Relaxed structures from a DFT study of Re at the Σ7 (321)[-111] symmetric tilt grain boundary in bcc Mo

They can include metastable forms and reference structures, such as a clean host or a free molecule. Learned potentials proposed many of the starting structures, and made any amorphous part.

A slab (Mo149Re), relaxed in r2SCAN with the first 20 atoms held:
150
Lattice="7.2764 6.8065 0 -6.3669 6.8065 0 0 0 37.22" pbc="T T F"
Mo 0.014 1.483 17.141
Mo -3.624 8.29 17.141
Mo -0.895 8.29 17.141
Mo 1.833 8.29 17.141
Mo 4.562 8.29 17.141
Mo -2.746 5.765 18.059
Mo -0.018 5.765 18.059
Mo 2.711 5.765 18.059
Mo 5.44 5.765 18.059
Mo 1.801 12.571 18.059
Mo -0.871 1.008 19.441
Mo -4.51 7.814 19.441
Mo -1.781 7.814 19.441
Mo 0.948 7.814 19.441
Mo 3.676 7.814 19.441
Mo -1.858 3.556 19.504
Mo 0.871 3.555 19.504
Mo 3.599 3.556 19.504
Mo -0.039 10.362 19.504
Mo 2.69 10.362 19.504
Mo -2.725 5.775 6.5
Mo 0.05 5.778 6.482
Mo 5.418 5.775 6.492
Mo 1.814 12.584 6.502
Re 2.726 5.754 6.58
Mo -1.846 3.387 7.244
Mo 0.875 3.384 7.244
Mo -2.758 10.18 7.245
Mo -0.039 10.189 7.244
Mo 2.701 10.187 7.248
Mo -1.801 7.748 7.947
Mo 0.929 7.751 7.946
Mo 3.654 7.768 7.939
Mo 6.379 7.76 7.949
Mo -4.534 7.76 7.951
Mo -3.598 5.332 8.817
Mo -0.868 5.332 8.819
Mo 1.848 5.324 8.846
Mo 4.592 5.331 8.825
Mo 0.949 12.139 8.811
Mo -0.866 9.703 9.649
Mo -2.685 2.903 9.654
Mo 0.04 2.897 9.655
Mo 2.772 2.896 9.656
Mo 1.862 9.707 9.651
Mo -5.423 7.273 10.497
Mo -2.693 7.271 10.499
Mo 0.035 7.272 10.5
Mo 2.764 7.274 10.499
Mo 5.491 7.273 10.496
Mo -1.807 4.834 11.366
Mo 0.92 4.831 11.379
Mo 3.653 4.832 11.372
Mo 0.012 11.64 11.365
Mo 2.741 11.642 11.367
Mo -0.898 2.403 12.201
Mo 1.831 2.401 12.202
Mo -1.807 9.21 12.2
Mo 0.921 9.21 12.199
Mo 3.651 9.211 12.199
Mo -3.629 6.78 13.037
Mo -0.901 6.782 13.04
Mo 1.828 6.782 13.041
Mo 4.557 6.781 13.038
Mo 0.917 13.587 13.037
Mo -2.714 4.348 13.893
Mo 0.015 4.348 13.891
Mo 2.745 4.348 13.893
Mo -0.894 11.155 13.892
Mo 1.834 11.155 13.89
Mo 0.921 1.928 14.705
Mo -2.717 8.735 14.705
Mo 0.012 8.735 14.704
Mo 2.74 8.735 14.705
Mo 5.468 8.735 14.705
Mo -4.546 6.286 15.542
Mo -1.817 6.285 15.542
Mo 0.912 6.286 15.543
Mo 3.641 6.286 15.542
Mo 6.37 6.285 15.542
Mo -0.894 3.864 16.474
Mo 1.834 3.865 16.472
Mo -1.804 10.67 16.474
Mo 0.925 10.671 16.473
Mo 3.653 10.671 16.472
Mo -2.746 5.81 20.866
Mo -0.017 5.81 20.866
Mo 2.711 5.81 20.866
Mo 5.44 5.81 20.866
Mo 1.801 12.617 20.866
Mo 0.009 1.53 21.752
Mo -3.629 8.337 21.752
Mo -0.901 8.337 21.752
Mo 1.828 8.337 21.752
Mo 4.557 8.337 21.752
Mo -3.624 3.906 22.439
Mo -0.895 3.906 22.439
Mo 1.834 3.906 22.439
Mo -1.804 10.713 22.439
Mo 0.924 10.713 22.439
Mo -4.557 6.332 23.366
Mo -1.828 6.332 23.366
Mo 0.901 6.332 23.366
Mo 3.629 6.332 23.366
Mo 6.358 6.332 23.366
Mo -1.825 1.971 24.19
Mo 0.904 1.971 24.19
Mo -2.734 8.777 24.19
Mo -0.005 8.777 24.19
Mo 2.723 8.777 24.19
Mo -2.728 4.386 25.005
Mo 0.001 4.386 25.005
Mo 2.73 4.386 25.005
Mo -0.908 11.192 25.005
Mo 1.82 11.192 25.005
Mo -0.001 0.011 25.859
Mo -3.639 6.818 25.859
Mo -0.91 6.818 25.859
Mo 1.818 6.818 25.859
Mo 4.547 6.818 25.859
Mo -0.889 2.454 26.721
Mo 1.84 2.454 26.721
Mo -1.798 9.26 26.721
Mo 0.931 9.26 26.721
Mo 3.659 9.26 26.721
Mo -4.517 4.879 27.568
Mo -1.789 4.879 27.568
Mo 0.94 4.879 27.568
Mo 3.669 4.879 27.568
Mo 0.03 11.686 27.568
Mo -5.433 7.315 28.402
Mo -2.704 7.315 28.402
Mo 0.025 7.315 28.402
Mo 2.753 7.315 28.402
Mo 5.482 7.315 28.402
Mo -2.727 2.935 29.27
Mo 0.001 2.934 29.27
Mo 2.73 2.935 29.27
Mo -0.908 9.741 29.27
Mo 1.82 9.741 29.27
Mo -3.687 5.36 29.974
Mo -0.959 5.36 29.974
Mo 1.77 5.36 29.974
Mo 4.499 5.36 29.974
Mo 0.861 12.166 29.974
Mo -4.568 7.758 30.718
Mo -1.839 7.758 30.718
Mo 0.889 7.758 30.718
Mo 3.618 7.758 30.718
Mo 6.347 7.758 30.718
